Relaxed point defects in Ge2CdLi4TeSe6 (Cc)

Each is one defect in a periodic cell, named by the atoms that it adds and removes. Nearby atoms may have rearranged, and its site needn't be the most stable one. Unless it was free, the lattice is the bulk crystal's, which may come from another functional.

One interstitial Se atom (Cd4Ge8Li16Se25Te4, charge -1, atomic moments summing to 0.6 μB), relaxed in r2SCAN:
57
Lattice="-9.1466 3.5897 -0.0128 0.6068 0 -10.7825 -9.1466 -10.7691 -0.0128" pbc="T T T"
Ge -8.488 -2.36 -10.747
Se -4.956 -6.234 -10.374
Se -5.325 0.934 -10.306
Ge -13.341 -4.852 -10.176
Se -11.046 -8.292 -10.011
Ge -4.639 -1.288 -10.026
Se -10.326 -1.195 -9.817
Te -15.034 -6.748 -9.72
Li -9.808 -6.078 -9.311
Se -7.732 -8.298 -9.217
Li -9.936 1.288 -9.198
Te -6.618 -2.619 -8.92
Se -11.814 -4.977 -8.36
Se -2.985 -1.488 -8.308
Li -5.941 -5.344 -8.245
Li -6.035 1.868 -8.036
Cd -2.266 1.007 -7.81
Cd -11.2 -2.521 -7.658
Se -8.194 -5.919 -7.296
Se -8.298 1.201 -7.258
Li -7.409 -1.066 -6.654
Li -7.54 -8.258 -6.569
Se -4.163 -4.79 -6.565
Se -13.342 -8.386 -6.501
Li -12.771 -5.851 -6.176
Li -3.603 -2.329 -5.98
Se -9.501 -9.732 -5.92
Se -9.304 -2.457 -5.783
Ge -8.792 -4.739 -5.391
Ge -8.938 2.403 -5.374
Se -14.65 -4.611 -5.04
Se -5.542 -1.041 -4.981
Ge -4.886 -5.977 -4.648
Se -10.73 -5.834 -4.606
Ge -4.951 1.176 -4.61
Se -10.753 1.269 -4.368
Li -10.46 -8.326 -3.992
Li -10.141 -1.153 -3.777
Te -6.984 2.544 -3.588
Te -6.936 -4.811 -3.503
Se -12.357 -2.036 -2.998
Se -12.51 -9.329 -2.896
Li -15.578 -5.414 -2.762
Li -6.368 -2.093 -2.831
Cd -11.369 -4.429 -2.485
Cd -2.531 -0.988 -2.214
Se -8.841 -8.284 -2.07
Se -8.47 -1.135 -1.848
Se -13.367 -5.783 -1.496
Se -4.498 -2.463 -1.173
Li -7.839 1.205 -1.163
Li -13.537 -8.281 -0.849
Li -7.815 -6.5 -0.636
Li -12.919 -1.264 -0.647
Se -9.577 -4.596 -0.535
Se -9.787 2.74 -0.365
Ge -9.684 -9.254 -0.112

One interstitial Te atom (Cd4Ge8Li16Se24Te5, charge -2), loosely relaxed in r2SCAN:
57
Lattice="-9.1466 3.5897 -0.0128 0.6068 0 -10.7825 -9.1466 -10.7691 -0.0128" pbc="T T T"
Se -5.152 -6.183 -10.463
Se -5.239 0.943 -10.362
Ge -4.588 -1.252 -10.058
Ge -13.443 -4.731 -10.046
Se -10.289 -1.059 -9.899
Te -8.632 -8.453 -9.383
Li -9.79 1.433 -9.311
Se -11.331 -7.811 -9.194
Te -15.195 -6.292 -9.058
Li -9.842 -5.763 -9.139
Te -6.611 -2.549 -8.977
Se -2.913 -1.52 -8.377
Li -5.961 -5.287 -8.268
Se -11.82 -4.543 -8.326
Li -5.922 1.854 -8.112
Cd -11.194 -2.144 -7.618
Cd -2.311 0.934 -7.587
Se -8.208 1.221 -7.299
Se -8.152 -5.963 -7.239
Li -7.368 -8.397 -6.691
Li -7.395 -1.053 -6.655
Se -4.25 -4.649 -6.519
Se -13.401 -8.446 -6.358
Li -12.677 -5.895 -6.376
Li -3.603 -2.239 -6.031
Se -9.428 -9.801 -5.869
Se -9.275 -2.457 -5.775
Ge -8.805 -4.761 -5.364
Ge -8.861 2.345 -5.359
Se -14.499 -4.601 -5.122
Se -5.55 -1.118 -4.992
Ge -4.892 -5.964 -4.644
Se -10.768 -5.824 -4.589
Ge -4.953 1.091 -4.487
Se -10.733 1.157 -4.517
Li -10.375 -8.333 -3.98
Li -10.159 -1.208 -3.78
Te -6.96 -4.844 -3.479
Te -6.978 2.457 -3.503
Se -12.377 -2.053 -2.969
Li -15.335 -5.566 -2.923
Li -6.338 -2.19 -2.885
Se -3.278 1.297 -2.784
Se -8.461 -8.417 -2.411
Cd -11.536 -4.511 -2.436
Cd -2.436 -1.23 -2.27
Se -8.433 -1.238 -1.936
Se -13.442 -5.892 -1.267
Se -4.531 -2.494 -1.169
Li -7.75 1.036 -1.221
Ge -10.074 -9.393 -0.919
Li -7.965 -6.588 -0.83
Li -12.987 -1.289 -0.606
Se -9.608 2.548 -0.597
Li -13.026 -8.399 -0.546
Se -9.668 -4.583 -0.512
Ge -9.12 -2.349 -0.019

One interstitial Te atom (Cd4Ge8Li16Se24Te5, charge -1, atomic moments summing to 0.6 μB), loosely relaxed in r2SCAN:
57
Lattice="-9.1466 3.5897 -0.0128 0.6068 0 -10.7825 -9.1466 -10.7691 -0.0128" pbc="T T T"
Ge -8.519 -2.349 -10.784
Se -5.109 -6.202 -10.364
Se -5.314 0.929 -10.341
Ge -4.6 -1.258 -10.077
Ge -13.364 -4.74 -10.041
Se -10.317 -1.125 -9.842
Se -11.141 -7.987 -9.661
Te -8.234 -8.647 -9.265
Li -9.825 1.365 -9.312
Li -9.725 -5.906 -9.217
Te -15.002 -6.399 -8.957
Te -6.601 -2.559 -8.973
Se -2.924 -1.48 -8.397
Se -11.712 -4.746 -8.34
Li -5.98 -5.291 -8.207
Li -5.857 1.684 -8.022
Cd -2.202 0.989 -7.757
Cd -11.176 -2.311 -7.594
Se -8.196 1.246 -7.327
Se -8.158 -5.996 -7.197
Li -7.393 -1.039 -6.668
Se -4.208 -4.727 -6.52
Se -13.257 -8.421 -6.394
Li -7.436 -8.349 -6.45
Li -12.77 -5.812 -6.306
Li -3.597 -2.272 -6.072
Se -9.48 -9.796 -5.84
Se -9.246 -2.464 -5.765
Ge -8.878 2.347 -5.391
Ge -8.824 -4.763 -5.349
Se -14.549 -4.601 -4.99
Se -5.508 -1.051 -5.006
Ge -4.883 -5.954 -4.604
Se -10.812 -5.773 -4.592
Se -10.728 1.141 -4.545
Ge -4.911 1.15 -4.53
Li -10.511 -8.29 -4.036
Li -10.17 -1.221 -3.781
Te -6.965 2.489 -3.566
Te -6.952 -4.785 -3.478
Li -6.382 -2.093 -2.892
Se -12.381 -2.021 -2.931
Li -15.544 -5.487 -2.825
Se -3.299 1.32 -2.797
Cd -11.533 -4.48 -2.415
Cd -2.518 -1.221 -2.364
Se -8.705 -8.265 -2.33
Se -8.484 -1.187 -1.906
Se -13.527 -5.82 -1.326
Se -4.568 -2.493 -1.197
Li -7.781 1.096 -1.241
Li -7.803 -6.372 -1.008
Ge -10.006 -9.382 -0.653
Li -13.351 -8.33 -0.713
Li -12.992 -1.273 -0.573
Se -9.736 2.554 -0.624
Se -9.636 -4.589 -0.535

One interstitial Cd atom (Cd5Ge8Li16Se24Te4, charge +2), loosely relaxed in r2SCAN:
57
Lattice="-9.1466 3.5897 -0.0128 0.6068 0 -10.7825 -9.1466 -10.7691 -0.0128" pbc="T T T"
Se -5.195 -6.099 -10.492
Se -5.214 1.119 -10.452
Ge -13.789 -4.792 -10.195
Ge -4.549 -1.076 -10.146
Se -10.452 -1.11 -9.969
Se -10.464 -8.373 -9.877
Li -9.986 -5.936 -9.318
Li -9.915 1.36 -9.345
Te -15.807 -6.013 -9.077
Te -6.726 -2.17 -9.07
Se -12.18 -4.975 -8.41
Cd -6.239 -4.798 -8.4
Se -2.973 -1.45 -8.432
Li -6.111 1.98 -8.265
Cd -11.143 -2.562 -7.915
Cd -2.226 0.996 -7.765
Li -14.106 -3.675 -7.41
Se -8.324 1.209 -7.376
Se -8.301 -6.077 -7.332
Se -13.378 -8.375 -6.668
Li -7.586 -8.386 -6.554
Se -4.149 -4.873 -6.641
Li -7.465 -0.958 -6.547
Li -3.578 -2.263 -6.108
Li -12.674 -6.036 -6.038
Se -9.368 -2.566 -5.972
Se -9.506 -9.761 -5.877
Ge -8.934 2.351 -5.456
Ge -8.875 -4.797 -5.423
Se -14.629 -4.604 -5.104
Se -5.476 -1.012 -5.068
Ge -4.909 1.217 -4.723
Ge -4.924 -5.967 -4.626
Se -10.687 -5.947 -4.476
Se -10.776 1.235 -4.486
Li -10.244 -1.203 -3.961
Li -10.242 -8.433 -3.846
Te -6.92 -4.604 -3.665
Te -6.975 2.471 -3.687
Se -12.456 -9.241 -3.012
Se -12.408 -2.097 -3.009
Li -15.609 -5.619 -2.942
Li -6.361 -1.823 -2.889
Cd -11.596 -4.547 -2.379
Cd -2.493 -0.917 -2.392
Se -8.562 -8.256 -1.956
Se -8.593 -1.114 -2.037
Li -7.793 -5.994 -1.312
Se -13.671 -5.917 -1.319
Se -4.534 -2.309 -1.258
Li -7.754 1.142 -1.295
Li -13.066 -8.385 -0.711
Li -13.057 -1.133 -0.741
Se -9.687 2.652 -0.579
Se -9.701 -4.539 -0.493
Ge -9.229 -9.456 -0.089
Ge -9.239 -2.26 -0.146

One interstitial Cd atom (Cd5Ge8Li16Se24Te4, charge +1, atomic moments summing to 0.6 μB), loosely relaxed in r2SCAN:
57
Lattice="-9.1466 3.5897 -0.0128 0.6068 0 -10.7825 -9.1466 -10.7691 -0.0128" pbc="T T T"
Se -5.205 -5.995 -10.456
Se -5.19 1.159 -10.461
Ge -13.801 -4.842 -10.295
Ge -4.56 -1.046 -10.141
Se -10.479 -1.125 -9.96
Se -10.453 -8.374 -9.884
Li -9.998 -5.918 -9.295
Li -9.938 1.339 -9.342
Te -6.755 -2.079 -9.051
Te -15.884 -6.086 -8.957
Se -12.167 -5.018 -8.373
Cd -6.219 -4.714 -8.419
Se -2.977 -1.412 -8.426
Li -6.137 2.007 -8.277
Cd -11.158 -2.639 -7.918
Cd -2.223 1.042 -7.761
Li -14.149 -3.692 -7.538
Se -8.262 -6.026 -7.362
Se -8.343 1.214 -7.368
Se -13.398 -8.361 -6.661
Li -7.647 -8.368 -6.586
Se -4.138 -4.867 -6.645
Li -7.495 -0.94 -6.518
Li -3.586 -2.283 -6.119
Li -12.655 -6 -6.035
Se -9.375 -2.548 -5.963
Se -9.549 -9.751 -5.819
Ge -8.948 2.361 -5.451
Ge -8.866 -4.786 -5.441
Se -14.655 -4.581 -5.164
Se -5.486 -1.018 -5.077
Ge -4.908 1.211 -4.723
Ge -4.917 -5.966 -4.648
Se -10.659 -5.955 -4.483
Se -10.778 1.212 -4.492
Li -10.252 -1.222 -3.945
Li -10.21 -8.405 -3.76
Te -6.929 -4.634 -3.66
Te -6.98 2.473 -3.691
Se -12.439 -9.294 -3.025
Li -15.541 -5.619 -2.97
Se -12.417 -2.108 -3.004
Li -6.369 -1.87 -2.902
Cd -11.585 -4.565 -2.391
Cd -2.478 -0.949 -2.39
Se -8.587 -1.104 -2.03
Se -8.496 -8.302 -1.898
Se -13.564 -6.035 -1.49
Li -7.768 -6.005 -1.254
Li -7.751 1.153 -1.285
Se -4.545 -2.29 -1.247
Li -13.02 -8.389 -0.743
Li -13.097 -1.121 -0.735
Se -9.695 2.626 -0.564
Se -9.693 -4.523 -0.489
Ge -9.248 -2.246 -0.135
Ge -9.186 -9.494 -0.013

One interstitial Ge atom (Cd4Ge9Li16Se24Te4, charge +4), loosely relaxed in r2SCAN:
57
Lattice="-9.1466 3.5897 -0.0128 0.6068 0 -10.7825 -9.1466 -10.7691 -0.0128" pbc="T T T"
Ge -8.557 -2.234 -10.768
Se -5.342 -5.982 -10.398
Se -5.439 0.84 -10.308
Ge -13.909 -4.785 -10.087
Ge -4.326 -1.171 -10.111
Se -10.57 -8.492 -9.89
Se -10.403 -1.111 -9.907
Li -9.775 1.35 -9.329
Li -10.299 -6.115 -9.197
Ge -7.144 -4.898 -9.187
Te -15.883 -6.051 -9.021
Te -6.599 -2.342 -8.911
Se -12.277 -4.787 -8.361
Se -2.825 -1.506 -8.377
Li -6.016 1.975 -8.133
Cd -11.33 -2.329 -7.772
Cd -2.168 0.968 -7.674
Se -8.227 -6.08 -7.376
Li -14.284 -3.45 -7.395
Se -8.241 1.232 -7.34
Se -4.362 -4.719 -6.707
Se -13.287 -8.351 -6.611
Li -7.477 -8.524 -6.461
Li -7.436 -0.905 -6.387
Li -12.689 -5.98 -6.111
Li -3.542 -2.278 -6.061
Se -9.406 -2.472 -5.983
Se -9.468 -9.765 -5.8
Ge -8.865 -4.653 -5.429
Ge -8.881 2.343 -5.412
Se -14.553 -4.495 -4.985
Se -5.395 -0.979 -5.018
Ge -4.92 -5.776 -4.666
Ge -4.86 1.251 -4.678
Se -10.602 -6 -4.599
Se -10.725 1.224 -4.465
Li -10.257 -1.194 -3.903
Li -10.254 -8.484 -3.766
Te -6.936 -4.476 -3.675
Te -6.931 2.468 -3.647
Cd -12.211 -4.623 -3.016
Se -12.436 -2.03 -2.981
Se -12.483 -9.19 -2.897
Li -15.644 -5.653 -2.868
Li -6.259 -1.706 -2.819
Cd -2.416 -0.862 -2.433
Se -8.584 -1.328 -1.996
Se -8.577 -8.275 -1.915
Li -7.794 -6.007 -1.513
Li -7.821 1.023 -1.39
Se -4.432 -2.337 -1.258
Se -13.688 -5.881 -1.191
Li -12.981 -1.097 -0.691
Li -13.301 -8.503 -0.605
Se -9.656 2.615 -0.593
Ge -9.276 -9.494 -0.08
Se -9.486 -4.657 -0.079

One interstitial Ge atom (Cd4Ge9Li16Se24Te4, charge +2), relaxed in r2SCAN:
57
Lattice="-9.1466 3.5897 -0.0128 0.6068 0 -10.7825 -9.1466 -10.7691 -0.0128" pbc="T T T"
Ge -8.511 -2.379 -10.72
Se -5.072 0.955 -10.374
Se -5.11 -6.195 -10.336
Ge -13.736 -4.852 -10.099
Ge -4.537 -1.268 -10.025
Se -10.416 -8.455 -9.862
Se -10.357 -1.263 -9.655
Li -9.926 1.352 -9.541
Li -9.88 -6.014 -9.277
Te -15.795 -6.095 -9.055
Te -6.542 -2.558 -8.965
Se -12.129 -5.299 -8.393
Se -2.868 -1.48 -8.263
Li -5.983 1.998 -8.316
Li -5.983 -5.27 -8.192
Cd -11.277 -9.724 -7.706
Cd -11.392 -2.944 -7.726
Se -8.276 1.236 -7.352
Se -8.233 -5.939 -7.329
Ge -10.537 -0.077 -6.945
Li -7.4 -8.216 -6.66
Li -7.367 -1.112 -6.674
Se -13.346 -8.423 -6.605
Se -4.098 -4.839 -6.546
Li -12.758 -5.967 -6.007
Li -3.816 -2.251 -5.986
Se -9.355 -9.701 -5.859
Se -9.403 -2.515 -5.892
Ge -8.844 -4.835 -5.394
Ge -8.81 2.449 -5.369
Se -14.628 -4.598 -5.026
Se -5.611 -1.005 -4.9
Ge -4.897 1.193 -4.665
Ge -4.866 -5.997 -4.595
Se -10.723 -5.883 -4.451
Se -10.701 1.218 -4.535
Li -10.194 -8.341 -3.84
Li -10.167 -1.296 -3.764
Te -6.91 -4.661 -3.612
Te -6.896 2.53 -3.603
Se -12.385 -9.303 -3.009
Li -15.533 -5.47 -2.855
Se -12.387 -2.11 -2.917
Li -6.364 -1.972 -2.707
Cd -11.62 -4.57 -2.292
Cd -2.563 -0.934 -2.249
Se -8.553 -8.229 -1.913
Se -8.56 -1.138 -1.812
Se -13.654 -5.996 -1.255
Li -7.668 -6.023 -1.155
Li -7.613 1.083 -1.211
Se -4.435 -2.473 -1.137
Li -12.997 -8.428 -0.689
Se -9.592 2.61 -0.68
Li -12.958 -1.321 -0.556
Se -9.681 -4.592 -0.455
Ge -9.157 -9.495 -0.074

One interstitial Ge atom (Cd4Ge9Li16Se24Te4, charge +3, atomic moments summing to 0.7 μB), loosely relaxed in r2SCAN:
57
Lattice="-9.1466 3.5897 -0.0128 0.6068 0 -10.7825 -9.1466 -10.7691 -0.0128" pbc="T T T"
Ge -8.568 -2.185 -10.738
Se -5.248 -6.13 -10.48
Se -5.259 1.064 -10.414
Ge -13.819 -4.834 -10.153
Ge -4.458 -1.082 -10.085
Se -10.474 -8.43 -9.86
Se -10.476 -1.111 -9.926
Li -9.864 1.344 -9.316
Li -10.158 -6.036 -9.175
Te -15.822 -6.042 -9.037
Ge -6.968 -4.787 -9.038
Te -6.679 -2.053 -8.869
Se -12.242 -4.875 -8.364
Se -2.893 -1.446 -8.383
Li -6.075 1.972 -8.21
Cd -11.352 -2.393 -7.819
Cd -2.19 1.001 -7.697
Li -14.295 -3.482 -7.514
Se -8.294 -6.099 -7.295
Se -8.286 1.2 -7.343
Se -4.392 -4.757 -6.752
Se -13.35 -8.371 -6.635
Li -7.503 -8.47 -6.47
Li -7.522 -0.917 -6.322
Li -12.67 -6.017 -6.08
Li -3.568 -2.309 -6.093
Se -9.466 -2.529 -5.977
Se -9.466 -9.768 -5.827
Ge -8.9 -4.713 -5.409
Ge -8.913 2.336 -5.424
Se -14.557 -4.507 -5.03
Se -5.432 -1.021 -5.021
Ge -4.957 -5.792 -4.697
Ge -4.882 1.213 -4.696
Se -10.64 -6.015 -4.497
Se -10.754 1.21 -4.466
Li -10.244 -1.21 -3.892
Li -10.217 -8.502 -3.782
Te -6.965 -4.503 -3.663
Te -6.959 2.441 -3.656
Se -12.443 -9.252 -2.971
Se -12.462 -2.007 -3.021
Li -15.602 -5.675 -2.904
Cd -12.199 -4.592 -2.943
Li -6.308 -1.744 -2.815
Cd -2.47 -0.935 -2.383
Se -8.593 -1.236 -1.961
Se -8.541 -8.309 -1.924
Li -7.764 -6.034 -1.439
Li -7.78 1.075 -1.308
Se -13.65 -5.999 -1.245
Se -4.52 -2.327 -1.198
Li -13.062 -8.497 -0.663
Li -13.063 -1.131 -0.699
Se -9.675 2.614 -0.564
Ge -9.227 -9.5 -0.061
Se -9.373 -4.583 -0.025

One interstitial Ge atom (Cd4Ge9Li16Se24Te4, charge +1, atomic moments summing to 0.6 μB), loosely relaxed in r2SCAN:
57
Lattice="-9.1466 3.5897 -0.0128 0.6068 0 -10.7825 -9.1466 -10.7691 -0.0128" pbc="T T T"
Ge -8.532 -2.377 -10.708
Se -5.163 1.053 -10.476
Se -5.1 -6.184 -10.317
Ge -13.735 -4.845 -10.086
Ge -4.576 -1.162 -10.067
Se -10.44 -8.47 -9.855
Se -10.375 -1.239 -9.666
Li -9.916 1.352 -9.478
Li -9.862 -6.03 -9.245
Te -15.803 -6.082 -9.043
Te -6.562 -2.499 -8.973
Se -12.122 -5.277 -8.384
Se -2.917 -1.519 -8.329
Li -5.959 2.018 -8.348
Li -6.01 -5.234 -8.175
Cd -11.424 -2.901 -7.727
Cd -2.141 0.952 -7.702
Se -8.22 -6.006 -7.32
Se -8.216 1.271 -7.343
Ge -10.457 -0.092 -6.895
Li -7.389 -1.097 -6.669
Se -13.332 -8.439 -6.622
Li -7.375 -8.23 -6.629
Se -4.105 -4.823 -6.514
Li -12.728 -5.992 -5.991
Li -3.722 -2.258 -5.989
Se -9.36 -9.685 -5.865
Se -9.439 -2.469 -5.932
Ge -8.845 -4.834 -5.391
Ge -8.8 2.467 -5.368
Se -14.591 -4.606 -5.016
Se -5.58 -1.021 -4.936
Ge -4.893 1.183 -4.68
Ge -4.841 -5.997 -4.561
Se -10.655 1.23 -4.47
Se -10.722 -5.972 -4.436
Li -10.188 -8.376 -3.822
Li -10.16 -1.3 -3.784
Te -6.864 -4.695 -3.566
Te -6.884 2.537 -3.601
Se -12.388 -9.313 -3.013
Li -15.521 -5.468 -2.856
Se -12.329 -2.153 -2.9
Li -6.397 -1.999 -2.763
Cd -11.579 -4.626 -2.32
Cd -2.599 -0.96 -2.249
Se -8.545 -8.236 -1.893
Se -8.581 -1.168 -1.827
Li -7.694 1.084 -1.272
Se -13.655 -5.981 -1.245
Se -4.509 -2.442 -1.17
Li -7.654 -6.012 -1.148
Li -13.013 -8.412 -0.704
Se -9.632 2.607 -0.655
Li -12.974 -1.28 -0.584
Se -9.681 -4.604 -0.432
Ge -9.173 -9.502 -0.059

Se in place of one Li atom (Cd4Ge8Li15Se25Te4, charge +1), relaxed in r2SCAN:
56
Lattice="-9.1466 3.5897 -0.0128 0.6068 0 -10.7825 -9.1466 -10.7691 -0.0128" pbc="T T T"
Ge -8.585 -9.643 -10.662
Se -5.015 -6.256 -10.397
Se -5.225 1.042 -10.392
Ge -4.595 -1.168 -10.073
Ge -13.65 -4.941 -10.019
Se -10.451 -1.155 -9.887
Se -10.457 -8.514 -9.83
Li -9.922 1.283 -9.271
Li -9.861 -6.114 -9.194
Te -6.645 -2.505 -9.081
Te -15.75 -6.092 -8.936
Se -2.973 -1.474 -8.369
Li -6.014 -5.189 -8.256
Se -12.037 -5.108 -8.318
Li -6.029 1.943 -8.197
Cd -11.29 -2.597 -7.781
Cd -2.195 0.936 -7.634
Se -8.189 -5.996 -7.352
Se -8.256 1.206 -7.338
Se -4.144 -4.77 -6.668
Li -7.406 -1.064 -6.667
Se -13.311 -8.366 -6.587
Li -7.416 -8.233 -6.582
Li -12.7 -5.931 -6.018
Se -9.361 -2.54 -5.958
Li -3.583 -2.324 -6.044
Se -9.354 -9.734 -5.864
Ge -8.803 -4.774 -5.471
Ge -8.858 2.358 -5.418
Se -14.587 -4.591 -5.058
Se -5.48 -1.003 -5.024
Ge -4.897 -5.93 -4.754
Ge -4.868 1.206 -4.667
Se -10.659 -5.904 -4.494
Se -10.71 1.248 -4.464
Li -10.24 -8.323 -3.936
Li -10.213 -1.227 -3.94
Te -6.923 -4.7 -3.675
Te -6.917 2.504 -3.62
Se -12.408 -2.077 -3.059
Se -12.37 -9.278 -2.978
Li -15.389 -5.519 -2.9
Li -6.364 -2.008 -2.9
Cd -11.723 -4.542 -2.503
Cd -2.508 -0.981 -2.366
Se -8.564 -1.216 -1.992
Se -8.467 -8.292 -1.754
Li -7.692 1.031 -1.296
Se -13.61 -6.045 -1.206
Se -4.517 -2.334 -1.224
Li -12.986 -1.159 -0.798
Li -13.059 -8.518 -0.68
Se -9.646 2.536 -0.573
Se -8.023 -6.29 -0.525
Se -10.098 -4.48 -0.368
Ge -9.213 -2.288 -0.052

Se in place of one Li atom (Cd4Ge8Li15Se25Te4, charge +3), relaxed in r2SCAN:
56
Lattice="-9.1466 3.5897 -0.0128 0.6068 0 -10.7825 -9.1466 -10.7691 -0.0128" pbc="T T T"
Ge -8.592 -9.547 -10.571
Se -5.179 -6.226 -10.356
Se -5.178 1.024 -10.361
Ge -4.522 -1.174 -10.052
Ge -13.72 -4.959 -10.044
Se -10.431 -1.35 -9.921
Se -10.463 -8.425 -9.806
Li -9.872 1.243 -9.424
Li -9.966 -6.025 -9.166
Te -6.571 -2.496 -9.024
Te -15.746 -6.124 -8.905
Se -12.098 -4.97 -8.357
Se -2.873 -1.518 -8.396
Li -6.133 -5.151 -8.157
Li -6.07 1.82 -8.172
Cd -11.313 -2.504 -7.687
Cd -2.197 0.918 -7.636
Se -8.326 1.122 -7.371
Se -8.274 -6.058 -7.327
Se -13.331 -8.386 -6.633
Li -7.42 -8.272 -6.553
Se -4.219 -4.767 -6.58
Li -7.408 -1.075 -6.635
Li -12.731 -5.96 -6.057
Li -3.537 -2.294 -6.055
Se -9.339 -9.789 -5.905
Se -9.377 -2.556 -5.888
Ge -8.946 -4.82 -5.501
Ge -8.889 2.298 -5.453
Se -14.618 -4.631 -4.993
Se -5.453 -1.026 -5.046
Ge -13.984 -2.434 -4.695
Ge -4.876 1.205 -4.702
Se -10.697 -5.977 -4.45
Se -10.73 1.22 -4.446
Li -10.259 -8.433 -3.999
Li -10.23 -1.217 -3.871
Te -6.89 -4.536 -3.78
Te -6.953 2.423 -3.652
Se -12.404 -9.241 -3
Se -12.408 -2.125 -2.963
Li -15.402 -5.72 -2.904
Li -6.27 -1.711 -2.792
Cd -11.742 -4.604 -2.467
Cd -2.522 -0.93 -2.419
Se -8.548 -1.162 -1.946
Se -8.451 -8.313 -1.815
Se -7.706 -6.045 -1.285
Se -13.6 -6.058 -1.186
Se -4.461 -2.338 -1.208
Li -7.652 1.083 -1.233
Li -13.042 -8.554 -0.669
Li -13.02 -1.151 -0.735
Se -9.588 2.708 -0.69
Se -9.759 -4.629 -0.464
Ge -9.062 -2.289 -0.015

Se in place of one Li atom (Cd4Ge8Li15Se25Te4, charge -1), loosely relaxed in r2SCAN:
56
Lattice="-9.1466 3.5897 -0.0128 0.6068 0 -10.7825 -9.1466 -10.7691 -0.0128" pbc="T T T"
Ge -8.588 -9.822 -10.566
Se -5.283 -6.192 -10.403
Se -5.112 1.102 -10.376
Ge -13.692 -4.739 -10.075
Ge -4.589 -1.133 -10.008
Se -10.538 -1.269 -9.892
Se -10.342 -8.442 -9.806
Li -9.777 -5.892 -9.481
Te -6.671 -2.364 -8.996
Li -10.045 1.037 -8.968
Te -15.681 -6.113 -8.934
Se -11.985 -5.089 -8.448
Li -6.052 -5.115 -8.288
Se -3.006 -1.409 -8.254
Li -6.019 1.966 -8.197
Cd -11.281 -9.754 -7.655
Cd -11.361 -2.619 -7.746
Se -8.267 -5.926 -7.386
Se -8.216 1.217 -7.223
Se -13.316 -8.424 -6.551
Li -7.442 -8.184 -6.619
Se -4.178 -4.748 -6.618
Li -7.378 -1.041 -6.561
Li -12.748 -5.919 -6.207
Se -9.394 -2.456 -5.935
Li -3.56 -2.336 -5.948
Se -9.342 -9.707 -5.83
Ge -8.919 -4.725 -5.506
Ge -8.807 2.405 -5.313
Se -14.566 -4.598 -5.136
Se -5.474 -1.087 -4.917
Ge -4.905 -5.962 -4.724
Se -10.842 -5.747 -4.593
Ge -4.84 1.139 -4.6
Se -10.675 1.296 -4.367
Li -10.09 -8.084 -3.881
Li -10.229 -1.196 -3.837
Te -6.982 -4.642 -3.708
Te -6.804 2.513 -3.571
Se -12.279 -9.323 -2.983
Se -12.46 -2.064 -2.987
Li -15.377 -5.195 -2.831
Li -6.393 -1.924 -2.737
Se -8.023 -7.092 -2.602
Cd -11.538 -4.489 -2.309
Cd -2.366 -0.971 -2.166
Se -8.69 -9.4 -2.023
Se -8.569 -1.037 -1.903
Se -13.577 -5.927 -1.219
Li -7.709 1.175 -1.159
Se -4.495 -2.328 -1.133
Li -12.944 -8.414 -0.693
Se -9.446 -4.535 -0.683
Li -13.194 -1.265 -0.664
Se -9.768 2.279 -0.154
Ge -9.22 -2.298 -0.049

Se in place of one Li atom (Cd4Ge8Li15Se25Te4, charge -3), loosely relaxed in r2SCAN:
56
Lattice="-9.1466 3.5897 -0.0128 0.6068 0 -10.7825 -9.1466 -10.7691 -0.0128" pbc="T T T"
Se -5.212 1.047 -10.4
Se -5.11 -6.142 -10.203
Ge -4.625 -1.172 -10.068
Se -10.488 -8.282 -9.889
Ge -13.657 -4.801 -9.884
Se -10.482 -1.17 -9.868
Li -9.738 -5.958 -9.412
Li -9.946 1.202 -9.12
Te -6.695 -2.395 -9.024
Te -15.473 -6.101 -8.656
Se -11.816 -4.989 -8.375
Se -3.027 -1.458 -8.331
Li -6.06 -5.084 -8.169
Li -5.939 2.018 -8.178
Cd -2.164 1.023 -7.938
Cd -11.324 -2.523 -7.73
Se -8.225 -5.975 -7.298
Se -8.175 1.178 -7.272
Li -7.4 -1.075 -6.602
Se -13.245 -8.502 -6.49
Li -7.368 -8.229 -6.547
Se -4.169 -4.73 -6.535
Li -12.827 -5.908 -6.259
Se -9.387 -9.765 -6.094
Li -3.594 -2.28 -6
Se -9.368 -2.472 -5.886
Ge -8.879 -4.75 -5.432
Ge -8.839 2.408 -5.41
Se -14.558 -4.567 -4.981
Se -5.54 -1.14 -4.959
Ge -4.902 -5.924 -4.621
Ge -4.933 1.094 -4.577
Se -10.838 -5.742 -4.538
Se -10.715 1.31 -4.457
Li -10.645 -8.288 -4.364
Li -10.237 -1.152 -3.854
Te -6.999 -4.737 -3.609
Te -6.896 2.578 -3.612
Se -12.417 -9.408 -2.916
Se -12.409 -2.062 -2.919
Li -6.412 -2.102 -2.832
Se -8.899 -8.9 -2.717
Li -15.504 -5.266 -2.748
Cd -11.604 -4.548 -2.232
Cd -2.294 -1.018 -2.13
Se -8.526 -1.124 -1.972
Se -7.689 -7.359 -1.233
Se -4.538 -2.362 -1.188
Li -7.804 1.139 -1.239
Se -13.634 -5.91 -1.143
Li -13.023 -8.38 -0.637
Se -9.491 -4.536 -0.623
Li -13.127 -1.219 -0.635
Se -9.717 2.319 -0.3
Ge -8.991 -9.436 -0.102
Ge -9.243 -2.28 -0.077
